Relaxed structures from a DFT study of the midpoint of the slip by 1/6[11-2] on (111) in a random fcc Cu0.833Ni0.167 alloy

They can include metastable forms and reference structures, such as a clean host or a free molecule. Learned potentials proposed many of the starting structures, and made any amorphous part.

The alloy (Cu60Ni12), relaxed in r2SCAN with the slip held at 50% of its length:
72
Lattice="7.5405 -4.3535 0 0 8.707 0 -0.6284 0.3628 12.3704" pbc="T T T"
Ni 5.647 -3.259 1.183
Cu 1.905 -1.095 1.161
Ni 4.426 -1.094 1.184
Cu 6.9 -1.086 1.199
Cu 0.608 1.087 1.166
Cu 3.14 1.086 1.171
Cu 5.655 1.08 1.168
Cu 1.871 3.274 1.189
Cu 4.402 3.273 1.172
Cu 6.91 3.259 1.153
Cu 0.631 5.443 1.181
Cu 3.16 5.454 1.177
Cu 4.413 -2.526 3.22
Cu 6.908 -2.532 3.227
Cu 3.161 -0.365 3.214
Ni 5.667 -0.36 3.23
Cu 1.873 1.829 3.231
Cu 4.406 1.81 3.232
Cu 6.904 1.795 3.239
Ni 0.597 3.998 3.247
Cu 3.127 3.995 3.229
Cu 5.657 3.987 3.224
Cu 1.881 6.16 3.23
Cu 0.633 8.34 3.221
Cu 3.148 -1.813 5.287
Cu 5.658 -1.8 5.286
Cu 1.888 0.362 5.276
Cu 4.419 0.361 5.275
Ni 6.902 0.359 5.268
Cu 3.158 2.537 5.285
Ni 5.664 2.526 5.281
Cu 0.618 2.551 5.284
Cu 1.866 4.713 5.272
Cu 4.403 4.703 5.281
Cu 6.905 4.704 5.281
Cu 0.61 6.883 5.285
Cu 5.655 -3.251 7.341
Cu 1.892 -1.087 7.335
Ni 4.412 -1.096 7.331
Ni 6.895 -1.076 7.314
Cu 0.625 1.105 7.331
Cu 3.162 1.078 7.341
Cu 5.658 1.077 7.324
Cu 1.881 3.264 7.333
Cu 4.412 3.258 7.341
Cu 6.903 3.27 7.338
Cu 0.614 5.43 7.328
Cu 3.142 5.45 7.334
Cu 6.906 -2.54 9.379
Cu 3.159 -0.359 9.378
Cu 5.652 -0.358 9.368
Cu 1.908 1.811 9.385
Ni 4.421 1.833 9.396
Cu 6.898 1.828 9.398
Cu 0.618 3.985 9.372
Cu 3.155 3.985 9.384
Ni 5.643 3.977 9.391
Cu 1.874 6.172 9.401
Cu 4.401 6.161 9.388
Cu 0.616 8.342 9.387
Cu 1.879 0.347 11.432
Cu 4.399 0.375 11.435
Cu 6.911 0.378 11.443
Cu 0.634 2.539 11.436
Cu 3.159 2.534 11.434
Ni 5.661 2.542 11.412
Cu 1.883 4.722 11.442
Cu 4.415 4.714 11.445
Cu 6.903 4.701 11.422
Ni 0.608 6.891 11.446
Cu 3.136 -1.809 11.454
Cu 5.651 -1.807 11.46

The alloy (Cu60Ni12), relaxed in r2SCAN with the slip held at 50% of its length:
72
Lattice="7.5405 -4.3535 0 0 8.707 0 0 -0.7256 12.3714" pbc="T T T"
Ni 6.281 -3.606 1.102
Cu 2.521 -1.46 1.093
Ni 5.043 -1.462 1.126
Cu 7.528 -1.457 1.126
Cu 1.243 0.725 1.101
Cu 3.773 0.713 1.11
Cu 6.278 0.725 1.103
Cu 2.506 2.898 1.12
Cu 5.041 2.914 1.089
Cu 7.534 2.908 1.082
Cu 1.254 5.082 1.108
Cu 3.79 5.086 1.1
Cu 7.534 -3.616 3.201
Ni 6.298 -1.451 3.212
Cu 3.781 -1.444 3.203
Cu 2.5 0.746 3.213
Cu 5.034 0.711 3.218
Cu 7.534 0.701 3.232
Ni 1.23 2.915 3.228
Cu 3.762 2.906 3.21
Cu 6.284 2.889 3.211
Cu 2.513 5.07 3.211
Cu 5.041 5.096 3.199
Cu 1.256 7.251 3.203
Cu 6.286 -2.888 5.266
Cu 2.514 -0.724 5.263
Cu 5.047 -0.729 5.264
Ni 7.531 -0.732 5.259
Cu 3.787 1.449 5.27
Ni 6.293 1.435 5.271
Cu 1.245 1.465 5.263
Cu 2.496 3.624 5.255
Cu 5.032 3.615 5.265
Cu 7.533 3.616 5.262
Cu 1.239 5.795 5.269
Cu 3.777 5.806 5.269
Ni 5.039 -2.185 7.315
Ni 7.523 -2.167 7.298
Cu 1.252 0.018 7.315
Cu 3.791 -0.009 7.328
Cu 6.286 -0.012 7.312
Cu 2.509 2.176 7.316
Cu 5.041 2.169 7.329
Cu 7.533 2.182 7.323
Cu 1.243 4.341 7.312
Cu 3.771 4.362 7.316
Cu 6.283 4.367 7.322
Cu 2.522 6.532 7.32
Cu 7.535 -3.631 9.365
Cu 3.789 -1.446 9.362
Cu 6.28 -1.448 9.352
Cu 2.535 0.723 9.374
Ni 5.048 0.745 9.387
Cu 7.526 0.741 9.381
Cu 1.245 2.895 9.354
Cu 3.781 2.897 9.369
Ni 6.274 2.889 9.376
Cu 2.502 5.084 9.381
Cu 5.03 5.072 9.368
Cu 1.246 7.255 9.375
Cu 6.279 -2.897 11.442
Cu 2.503 -0.739 11.421
Cu 5.035 -0.718 11.424
Cu 3.783 1.447 11.422
Cu 1.254 1.453 11.424
Ni 6.292 1.454 11.397
Cu 0 3.644 11.421
Cu 2.51 3.636 11.424
Cu 5.043 3.622 11.419
Cu 7.526 3.613 11.417
Ni 1.245 5.8 11.425
Cu 3.768 5.811 11.427

The alloy (Cu60Ni12), relaxed in r2SCAN with the slip held at 50% of its length:
72
Lattice="7.5405 -4.3535 0 0 8.707 0 0.6284 0.3628 12.3688" pbc="T T T"
Ni 5.046 -1.454 1.1
Cu 7.527 -1.449 1.107
Cu 1.239 0.723 1.086
Cu 3.77 0.719 1.09
Cu 6.277 0.72 1.087
Cu 2.506 2.907 1.098
Cu 5.043 2.91 1.076
Cu 7.535 2.9 1.074
Cu 1.258 5.077 1.098
Cu 3.795 5.091 1.089
Ni 6.28 5.09 1.091
Cu 2.52 7.249 1.08
Cu 7.536 -2.889 3.14
Cu 3.784 -0.731 3.13
Ni 6.293 -0.718 3.133
Cu 5.035 1.448 3.146
Cu 2.502 1.462 3.144
Cu 3.759 3.626 3.138
Cu 6.291 3.632 3.142
Cu 2.501 5.791 3.146
Cu 5.039 5.818 3.132
Cu 1.257 7.975 3.142
Cu 7.537 1.436 3.158
Ni 1.233 3.631 3.161
Cu 6.918 -1.799 5.246
Cu 0.622 0.349 5.246
Cu 3.145 0.363 5.245
Cu 5.67 0.36 5.245
Cu 1.871 2.55 5.249
Ni 0.617 4.712 5.246
Cu 3.129 4.715 5.243
Cu 5.662 4.704 5.25
Cu 4.411 -1.81 5.251
Cu 4.413 2.541 5.253
Ni 6.915 2.52 5.25
Cu 1.867 6.882 5.253
Cu 6.913 -3.252 7.306
Cu 3.151 -1.087 7.303
Ni 5.67 -1.095 7.298
Cu 1.882 1.105 7.301
Cu 4.418 1.08 7.312
Cu 6.913 1.077 7.297
Ni 0.612 3.275 7.286
Cu 3.136 3.264 7.299
Cu 5.669 3.258 7.313
Cu 1.869 5.429 7.293
Cu 4.4 5.451 7.301
Cu 0.619 7.622 7.304
Cu 4.417 -0.357 9.346
Cu 6.909 -0.36 9.337
Cu 0.623 1.809 9.349
Cu 1.875 3.984 9.339
Cu 5.659 -2.546 9.351
Cu 1.874 -0.366 9.357
Cu 3.165 1.813 9.358
Ni 5.675 1.832 9.371
Cu 4.409 3.986 9.352
Ni 6.902 3.978 9.361
Cu 0.614 6.182 9.364
Cu 3.13 6.173 9.364
Cu 4.396 -1.807 11.412
Cu 6.908 -1.812 11.424
Cu 0.613 0.346 11.402
Cu 3.131 0.35 11.403
Cu 5.664 0.371 11.406
Cu 1.883 2.541 11.406
Cu 4.411 2.535 11.406
Ni 6.921 2.541 11.383
Cu 0.63 4.733 11.404
Cu 3.138 4.728 11.407
Cu 5.67 4.711 11.404
Ni 1.872 6.889 11.41

The alloy (Cu60Ni12), relaxed in r2SCAN with the slip held at 50% of its length:
72
Lattice="7.5405 -4.3535 0 0 8.707 0 -0.6284 0.3628 12.369" pbc="T T T"
Ni 6.282 -3.618 1.074
Cu 2.523 -1.456 1.064
Ni 5.046 -1.456 1.083
Cu 1.239 0.724 1.071
Cu 3.768 0.72 1.075
Cu 6.275 0.719 1.073
Cu -0.013 2.904 1.091
Cu 2.506 2.909 1.086
Cu 5.04 2.909 1.059
Cu 1.259 5.078 1.08
Cu 3.796 5.09 1.071
Cu -0.006 7.253 1.058
Cu 5.041 -2.889 3.114
Cu 3.789 -0.728 3.117
Ni 6.296 -0.721 3.123
Cu 5.035 1.45 3.134
Cu -0.007 1.46 3.124
Cu 2.502 1.465 3.131
Ni 1.224 3.634 3.143
Cu 3.756 3.629 3.125
Cu 6.283 3.627 3.121
Cu -0.005 5.786 3.136
Cu 2.509 5.793 3.127
Cu 1.261 7.976 3.121
Cu 6.278 -2.161 5.181
Cu 2.522 -0.002 5.18
Cu 5.049 -0.003 5.178
Cu 1.247 2.187 5.178
Cu 3.791 2.173 5.188
Ni 6.302 2.167 5.176
Cu 2.491 4.347 5.17
Cu 5.03 4.341 5.181
Ni -0.021 4.352 5.168
Cu 1.242 6.52 5.182
Cu 3.771 6.529 5.184
Cu -0.004 8.697 5.177
Cu 5.655 -3.256 7.291
Cu 1.895 -1.085 7.284
Ni 4.417 -1.097 7.279
Ni 6.902 -1.081 7.263
Cu 0.623 1.102 7.285
Cu 3.161 1.082 7.298
Cu 5.656 1.078 7.28
Cu 1.874 3.27 7.282
Cu 4.408 3.259 7.306
Cu 6.906 3.267 7.285
Cu 0.612 5.432 7.273
Cu 3.141 5.451 7.285
Cu 6.906 -2.543 9.334
Cu 3.16 -0.358 9.329
Cu 5.652 -0.361 9.319
Cu 1.907 1.813 9.339
Cu 6.899 1.829 9.348
Cu 0.616 3.985 9.322
Cu 3.152 3.986 9.338
Ni 5.647 3.977 9.347
Cu 1.873 6.174 9.348
Cu 4.402 6.161 9.334
Cu 0.617 8.343 9.343
Ni 4.419 1.831 9.358
Cu 3.139 -1.808 11.395
Cu 5.653 -1.812 11.409
Cu 1.875 0.351 11.386
Cu 4.407 0.371 11.39
Cu 6.913 0.38 11.389
Cu 0.628 2.541 11.391
Cu 3.153 2.536 11.39
Ni 5.663 2.54 11.368
Cu 1.881 4.727 11.39
Cu 4.413 4.71 11.387
Cu 6.898 4.699 11.388
Ni 0.615 6.889 11.398

The alloy (Cu60Ni12), relaxed in r2SCAN with the slip held at 50% of its length:
72
Lattice="7.5405 -4.3535 0 0 8.707 0 0 -0.7256 12.3711" pbc="T T T"
Cu 2.523 -1.456 1.049
Cu 5.04 2.909 1.044
Cu 7.535 2.899 1.043
Ni 6.281 -3.618 1.06
Ni 5.045 -1.455 1.067
Cu 7.527 -1.45 1.075
Cu 1.239 0.723 1.054
Cu 3.77 0.72 1.057
Cu 6.275 0.717 1.056
Cu 2.506 2.909 1.066
Cu 1.257 5.078 1.063
Cu 3.795 5.09 1.053
Cu 5.04 -2.89 3.096
Cu 7.536 -2.895 3.105
Cu 1.26 -0.731 3.108
Cu 3.789 -0.728 3.1
Ni 6.296 -0.722 3.108
Cu 7.533 1.434 3.122
Cu 2.503 1.466 3.111
Cu 5.035 1.45 3.117
Ni 1.227 3.634 3.124
Cu 3.756 3.631 3.107
Cu 6.284 3.626 3.107
Cu 2.509 5.795 3.111
Ni 7.53 -0.001 5.145
Cu 7.534 -4.365 5.164
Cu 3.775 -2.178 5.165
Cu 6.284 -2.163 5.159
Cu 2.517 0 5.161
Cu 5.049 0 5.158
Cu 1.246 2.187 5.16
Cu 3.787 2.172 5.17
Ni 6.296 2.165 5.17
Cu 2.493 4.348 5.152
Cu 5.031 4.339 5.162
Cu 1.238 6.52 5.171
Cu 6.283 -3.6 7.216
Cu 2.516 -1.452 7.217
Ni 5.036 -1.452 7.204
Ni 7.526 -1.436 7.179
Cu 1.253 0.745 7.217
Cu 3.79 0.706 7.231
Cu 6.287 0.71 7.215
Cu 2.513 2.899 7.211
Cu 5.044 2.893 7.228
Cu 7.53 2.907 7.233
Cu 1.243 5.06 7.213
Cu 3.771 5.087 7.214
Cu 7.533 -3.644 9.325
Cu 3.789 -1.436 9.306
Cu 6.284 -1.446 9.292
Cu 2.531 0.728 9.324
Ni 5.047 0.743 9.338
Cu 7.529 0.739 9.334
Cu 1.241 2.9 9.296
Cu 3.779 2.898 9.323
Ni 6.274 2.882 9.343
Cu 2.505 5.091 9.332
Cu 5.031 5.066 9.322
Cu 1.247 7.254 9.335
Cu 6.28 -2.899 11.394
Cu 2.504 -0.736 11.373
Cu 5.036 -0.719 11.37
Cu 3.783 1.448 11.375
Ni 6.292 1.448 11.357
Cu 1.256 1.454 11.375
Cu 0.001 3.642 11.37
Cu 2.508 3.64 11.373
Cu 5.041 3.622 11.376
Cu 7.525 3.611 11.379
Ni 1.243 5.8 11.383
Cu 3.767 5.813 11.379

The alloy (Cu60Ni12), relaxed in r2SCAN with the slip held at 50% of its length:
72
Lattice="7.5405 -4.3535 0 0 8.707 0 0.6284 0.3628 12.3689" pbc="T T T"
Cu 1.24 0.724 1.038
Cu 3.769 0.72 1.039
Cu 6.276 0.717 1.042
Cu 5.039 2.908 1.028
Cu 7.533 2.897 1.025
Cu 3.797 5.092 1.041
Ni 6.281 5.088 1.044
Cu 2.522 7.252 1.033
Ni 5.047 -1.456 1.055
Cu 7.526 -1.45 1.059
Cu 2.507 2.91 1.052
Cu 1.258 5.08 1.051
Cu 7.536 -2.894 3.091
Cu 3.788 -0.728 3.084
Ni 6.297 -0.722 3.096
Cu 5.033 1.449 3.1
Cu 7.532 1.433 3.107
Cu 2.502 1.466 3.098
Ni 1.226 3.634 3.108
Cu 3.757 3.631 3.091
Cu 6.284 3.625 3.089
Cu 2.51 5.796 3.096
Cu 5.042 5.818 3.085
Cu 1.261 7.976 3.09
Cu 2.517 0 5.147
Cu 5.047 -0.002 5.142
Ni 7.532 -0.004 5.133
Cu 1.246 2.189 5.15
Ni 6.293 2.164 5.15
Cu 2.495 4.348 5.133
Cu 5.032 4.341 5.146
Cu 7.533 4.342 5.145
Cu 6.284 -2.163 5.151
Cu 3.787 2.174 5.153
Cu 1.238 6.52 5.151
Cu 3.776 6.531 5.154
Ni 5.038 -1.457 7.197
Ni 7.522 -1.439 7.176
Cu 1.252 0.741 7.198
Cu 3.792 0.716 7.211
Cu 6.288 0.715 7.186
Cu 2.51 2.9 7.199
Cu 5.042 2.897 7.209
Cu 7.533 2.909 7.207
Cu 1.245 5.065 7.191
Cu 3.769 5.085 7.196
Cu 6.281 5.093 7.206
Cu 2.518 7.256 7.204
Cu 7.534 -2.9 9.246
Cu 3.782 -0.724 9.245
Cu 6.28 -0.721 9.232
Cu 1.244 3.619 9.234
Cu 5.026 5.799 9.247
Cu 2.533 1.45 9.253
Ni 5.052 1.469 9.257
Cu 7.528 1.462 9.255
Cu 3.784 3.622 9.253
Ni 6.279 3.62 9.265
Cu 2.504 5.807 9.266
Cu 1.245 7.978 9.268
Cu 4.411 2.537 11.349
Ni 6.915 2.536 11.338
Cu 4.396 -1.807 11.362
Cu 6.909 -1.813 11.375
Cu 0.611 0.348 11.361
Cu 3.133 0.353 11.35
Cu 5.662 0.362 11.357
Cu 1.886 2.545 11.359
Cu 0.635 4.734 11.356
Cu 3.142 4.732 11.364
Cu 5.666 4.709 11.354
Ni 1.871 6.891 11.366

The alloy (Cu60Ni12), relaxed in r2SCAN with the slip held at 50% of its length:
72
Lattice="7.5395 -4.353 0 0 8.7059 0 -0.6283 0.3627 12.3691" pbc="T T T"
Cu 4.407 -1.106 1.184
Cu 6.915 -1.095 1.172
Cu 0.613 1.084 1.15
Cu 3.139 1.087 1.173
Cu 5.657 1.092 1.174
Cu 1.886 3.27 1.167
Cu 4.389 3.284 1.177
Cu 6.899 3.282 1.158
Cu 0.647 5.446 1.185
Ni 5.635 5.446 1.189
Ni 3.156 5.45 1.203
Cu 1.887 7.606 1.176
Cu 6.894 -2.551 3.216
Cu 3.149 -0.379 3.23
Cu 5.657 -0.373 3.236
Cu 1.878 1.814 3.222
Cu 4.401 1.82 3.234
Cu 6.918 1.812 3.241
Cu 0.625 4.005 3.246
Cu 3.132 4.01 3.228
Cu 5.648 3.993 3.232
Ni 1.911 6.165 3.214
Ni 4.384 6.155 3.203
Cu 0.637 8.328 3.221
Cu 5.655 -1.808 5.271
Cu 1.887 0.361 5.28
Cu 4.416 0.373 5.285
Ni 6.907 0.38 5.298
Cu 0.618 2.546 5.28
Cu 3.153 2.544 5.28
Ni 5.659 2.531 5.279
Cu 1.873 4.728 5.288
Cu 4.398 4.719 5.279
Cu 6.906 4.7 5.282
Cu 0.621 6.876 5.275
Cu 3.146 6.882 5.267
Cu 4.393 -1.098 7.337
Cu 6.91 -1.07 7.332
Cu 0.627 1.091 7.334
Cu 3.138 1.089 7.337
Cu 5.666 1.085 7.326
Cu 1.89 3.285 7.335
Cu 4.409 3.276 7.33
Cu 6.91 3.255 7.334
Ni 0.638 5.434 7.323
Ni 3.128 5.441 7.327
Cu 5.646 5.437 7.343
Cu 1.883 7.595 7.329
Cu 6.903 -2.536 9.394
Cu 3.147 -0.364 9.39
Ni 5.65 -0.366 9.383
Cu 1.881 1.821 9.392
Cu 4.413 1.817 9.381
Cu 6.911 1.804 9.369
Cu 0.62 3.988 9.387
Cu 3.163 3.996 9.379
Ni 5.67 3.996 9.399
Cu 1.886 6.156 9.37
Cu 4.4 6.164 9.38
Cu 0.614 8.344 9.388
Ni 6.906 -3.979 11.417
Cu 5.662 -1.819 11.442
Cu 1.861 0.371 11.439
Cu 4.403 0.357 11.432
Cu 6.914 0.354 11.432
Ni 0.619 2.53 11.436
Cu 3.129 2.54 11.438
Cu 5.661 2.551 11.422
Cu 4.416 4.718 11.445
Cu 0.626 6.899 11.433
Cu 1.885 4.714 11.45
Cu 3.139 6.881 11.456

The alloy (Cu60Ni12), relaxed in r2SCAN with the slip held at 50% of its length:
72
Lattice="7.5395 -4.353 0 0 8.7059 0 0 -0.7255 12.368" pbc="T T T"
Ni 6.268 -3.635 1.104
Cu 2.522 -1.462 1.113
Cu 5.033 -1.477 1.113
Cu 7.538 -1.459 1.102
Cu 1.24 0.731 1.086
Cu 3.775 0.724 1.104
Cu 6.287 0.737 1.105
Cu 2.503 2.908 1.099
Cu 5.023 2.926 1.105
Cu 7.533 2.933 1.093
Cu 1.266 5.087 1.12
Ni 3.78 5.068 1.132
Cu 7.525 -3.639 3.194
Cu 3.776 -1.47 3.215
Cu 6.29 -1.465 3.221
Cu 2.508 0.721 3.207
Cu 5.03 0.726 3.22
Cu 1.256 2.92 3.227
Cu 3.762 2.926 3.205
Cu 6.274 2.902 3.216
Cu 0.004 5.07 3.234
Ni 2.537 5.085 3.195
Ni 5.014 5.084 3.172
Cu 1.259 7.233 3.212
Cu 6.284 -2.899 5.253
Cu 2.516 -0.727 5.268
Cu 5.046 -0.716 5.27
Ni 7.538 -0.711 5.285
Ni 6.285 1.445 5.267
Cu 1.247 1.457 5.261
Cu 3.782 1.456 5.261
Cu 2.501 3.641 5.269
Cu 5.025 3.635 5.258
Cu 7.532 3.611 5.267
Cu 1.248 5.787 5.266
Cu 3.774 5.794 5.252
Cu 5.022 -2.184 7.321
Cu 7.539 -2.16 7.317
Cu 1.255 0.003 7.318
Cu 3.768 0.001 7.321
Cu 6.295 -0.004 7.311
Cu 2.518 2.196 7.315
Cu 5.037 2.189 7.314
Cu 7.537 2.166 7.322
Ni 1.268 4.345 7.309
Cu 6.274 4.349 7.326
Ni 3.755 4.354 7.309
Cu 2.511 6.507 7.315
Cu 7.532 -3.626 9.38
Cu 3.775 -1.451 9.375
Ni 6.275 -1.456 9.368
Cu 2.511 0.734 9.372
Cu 5.044 0.729 9.365
Cu 1.249 2.898 9.371
Cu 3.791 2.908 9.361
Ni 6.299 2.908 9.388
Cu 0 5.066 9.355
Cu 2.513 5.069 9.354
Cu 5.028 5.076 9.361
Cu 1.242 7.257 9.374
Cu 6.295 -2.908 11.422
Cu 2.493 -0.72 11.422
Cu 5.032 -0.732 11.414
Ni 1.253 1.441 11.415
Cu 3.76 1.45 11.418
Cu 6.288 1.464 11.41
Cu 0.003 3.615 11.415
Cu 2.515 3.622 11.43
Cu 5.04 3.634 11.426
Ni 7.529 3.646 11.415
Cu 1.248 5.814 11.419
Cu 3.766 5.791 11.434

The alloy (Cu60Ni12), relaxed in r2SCAN with the slip held at 50% of its length:
72
Lattice="7.5395 -4.353 0 0 8.7059 0 0.6283 0.3627 12.3686" pbc="T T T"
Cu 5.035 -1.472 1.087
Cu 7.543 -1.459 1.084
Cu 1.238 0.729 1.074
Cu 3.773 0.723 1.087
Cu 6.289 0.731 1.089
Cu 2.508 2.909 1.084
Cu 5.019 2.919 1.091
Cu 7.527 2.923 1.083
Cu 1.271 5.086 1.105
Ni 3.782 5.085 1.106
Ni 6.263 5.077 1.086
Cu 2.519 7.242 1.091
Cu 7.515 -2.911 3.127
Cu 3.773 -0.742 3.134
Cu 6.273 -0.737 3.144
Cu 2.505 1.452 3.139
Cu 5.03 1.456 3.148
Cu 3.763 3.644 3.14
Cu 6.285 3.636 3.15
Ni 2.543 5.8 3.128
Ni 5.01 5.785 3.101
Cu 1.267 7.967 3.138
Cu 7.56 1.454 3.169
Cu 1.251 3.642 3.169
Cu 4.403 -1.826 5.227
Cu 6.928 -1.804 5.249
Cu 0.619 0.348 5.244
Cu 3.147 0.36 5.243
Cu 3.125 4.727 5.248
Cu 5.646 4.723 5.24
Cu 1.864 6.87 5.237
Cu 5.678 0.372 5.252
Cu 1.885 2.546 5.257
Cu 4.411 2.546 5.251
Ni 6.907 2.532 5.252
Ni 0.626 4.733 5.276
Cu 6.903 -3.271 7.311
Cu 3.138 -1.111 7.29
Cu 5.649 -1.097 7.303
Cu 1.884 1.089 7.301
Cu 4.396 1.089 7.304
Cu 6.922 1.084 7.301
Cu 0.628 3.281 7.309
Cu 3.148 3.288 7.305
Cu 5.665 3.278 7.303
Ni 1.896 5.435 7.292
Ni 4.385 5.444 7.291
Cu 0.626 7.607 7.302
Cu 5.658 -2.541 9.344
Cu 4.42 3.999 9.348
Cu 0.627 6.155 9.34
Cu 3.141 6.158 9.336
Cu 1.87 -0.362 9.357
Cu 4.402 -0.364 9.354
Ni 6.904 -0.367 9.353
Cu 0.622 1.813 9.368
Cu 3.14 1.822 9.356
Cu 5.671 1.818 9.351
Cu 1.877 3.988 9.357
Ni 6.927 3.996 9.375
Cu 4.394 -1.823 11.411
Cu 6.925 -1.819 11.403
Ni 0.617 0.378 11.407
Cu 3.12 0.369 11.405
Cu 5.658 0.356 11.396
Ni 1.884 2.529 11.401
Cu 4.388 2.539 11.403
Cu 6.916 2.551 11.396
Cu 0.633 4.703 11.401
Cu 3.143 4.711 11.414
Cu 5.668 4.721 11.414
Cu 1.875 6.903 11.402

The alloy (Cu60Ni12), relaxed in r2SCAN with the slip held at 50% of its length:
72
Lattice="7.5395 -4.353 0 0 8.7059 0 -0.6283 0.3627 12.3688" pbc="T T T"
Cu 5.034 -1.473 1.075
Cu 1.236 0.729 1.06
Cu 3.771 0.721 1.073
Cu 6.287 0.729 1.069
Cu 0.002 2.896 1.065
Cu 2.51 2.909 1.068
Cu 5.019 2.917 1.073
Cu 1.273 5.087 1.083
Ni 3.785 5.086 1.094
Ni 6.264 5.079 1.077
Cu 2.519 7.243 1.076
Cu -0.013 7.276 1.064
Cu 3.778 -0.743 3.125
Cu 6.283 -0.734 3.131
Cu -0.02 1.441 3.114
Cu 2.507 1.451 3.126
Cu 5.032 1.459 3.131
Cu 1.249 3.642 3.144
Cu 3.759 3.646 3.123
Cu 6.277 3.632 3.127
Cu 0.009 5.801 3.138
Ni 2.541 5.8 3.108
Ni 5.011 5.793 3.099
Cu 1.269 7.964 3.119
Cu 6.277 -2.171 5.17
Cu 2.517 0 5.178
Cu 5.036 0.008 5.178
Cu 1.245 2.186 5.18
Cu 3.788 2.182 5.179
Ni 6.3 2.167 5.175
Ni -0.019 4.37 5.199
Cu 2.497 4.367 5.186
Cu 5.032 4.355 5.171
Cu 1.257 6.512 5.172
Cu 3.767 6.519 5.169
Cu 0.001 8.69 5.177
Cu 4.397 -1.097 7.288
Cu 6.918 -1.081 7.287
Cu 0.626 1.088 7.288
Cu 3.142 1.089 7.286
Cu 5.675 1.078 7.272
Cu 1.886 3.287 7.286
Cu 4.403 3.28 7.292
Cu 6.906 3.255 7.287
Ni 0.641 5.434 7.262
Cu 5.645 5.436 7.297
Ni 3.123 5.452 7.287
Cu 1.878 7.601 7.281
Cu 4.4 -2.541 9.333
Cu 3.145 -0.364 9.339
Ni 5.648 -0.368 9.335
Cu 1.885 1.821 9.34
Cu 4.417 1.815 9.332
Cu 6.911 1.802 9.318
Cu 0.621 3.988 9.34
Cu 3.163 3.999 9.333
Cu 1.88 6.159 9.324
Cu 0.612 8.345 9.344
Cu 6.906 -2.54 9.354
Ni 5.67 3.998 9.36
Ni 6.899 -3.975 11.394
Cu 5.668 -1.819 11.388
Cu 1.862 0.369 11.392
Cu 4.402 0.355 11.381
Cu 6.916 0.35 11.381
Ni 0.629 2.53 11.387
Cu 3.133 2.538 11.386
Cu 5.659 2.551 11.377
Cu 1.888 4.711 11.398
Cu 4.412 4.721 11.401
Cu 0.617 6.903 11.387
Cu 3.137 6.883 11.398

The alloy (Cu60Ni12), relaxed in r2SCAN with the slip held at 50% of its length:
72
Lattice="7.5395 -4.353 0 0 8.7059 0 0 -0.7255 12.3666" pbc="T T T"
Cu 1.237 0.728 1.045
Cu 7.527 2.923 1.049
Ni 6.264 -3.627 1.062
Cu 2.519 -1.463 1.062
Cu 5.034 -1.472 1.062
Cu 3.773 0.721 1.059
Cu 6.287 0.729 1.055
Cu 0.002 2.895 1.051
Cu 2.51 2.908 1.051
Cu 5.019 2.917 1.056
Cu 1.272 5.088 1.069
Ni 3.784 5.087 1.08
Ni 5.012 -2.915 3.083
Cu 7.52 -2.913 3.097
Cu 1.269 -0.742 3.108
Cu 3.778 -0.743 3.114
Cu 6.283 -0.735 3.115
Cu 2.508 1.451 3.109
Cu 5.031 1.459 3.117
Cu 1.251 3.642 3.124
Cu 3.761 3.645 3.105
Cu 6.276 3.632 3.115
Cu 0.008 5.804 3.123
Ni 2.541 5.801 3.095
Cu 7.535 -4.369 5.166
Cu 3.773 -2.188 5.151
Cu 6.281 -2.17 5.152
Cu 2.515 -0.001 5.167
Cu 5.044 0.01 5.165
Ni 7.535 0.018 5.172
Cu 1.246 2.185 5.16
Cu 3.782 2.181 5.164
Ni 6.289 2.171 5.162
Cu 2.501 4.363 5.164
Cu 5.026 4.356 5.16
Cu 1.251 6.512 5.162
Cu 6.278 -3.621 7.222
Cu 2.51 -1.478 7.217
Cu 5.02 -1.463 7.222
Cu 7.537 -1.428 7.213
Cu 1.254 0.731 7.219
Cu 3.767 0.725 7.221
Cu 6.293 0.727 7.202
Cu 2.518 2.924 7.217
Cu 5.042 2.91 7.217
Cu 7.538 2.887 7.223
Ni 1.266 5.067 7.199
Ni 3.757 5.074 7.206
Cu 7.536 -3.63 9.339
Cu 3.776 -1.453 9.322
Ni 6.282 -1.458 9.316
Cu 2.511 0.732 9.328
Cu 5.043 0.726 9.317
Cu 1.249 2.894 9.325
Cu 3.79 2.908 9.319
Ni 6.294 2.91 9.342
Cu -0.001 5.07 9.298
Cu 2.511 5.08 9.297
Cu 5.027 5.08 9.309
Cu 1.239 7.255 9.327
Cu 6.296 -2.907 11.371
Cu 2.491 -0.719 11.375
Cu 5.031 -0.734 11.365
Ni 1.256 1.441 11.373
Cu 3.761 1.45 11.37
Cu 6.288 1.462 11.36
Cu 0.004 3.615 11.365
Cu 2.516 3.625 11.381
Cu 5.041 3.635 11.384
Ni 7.527 3.642 11.377
Cu 1.245 5.814 11.367
Cu 3.766 5.794 11.38
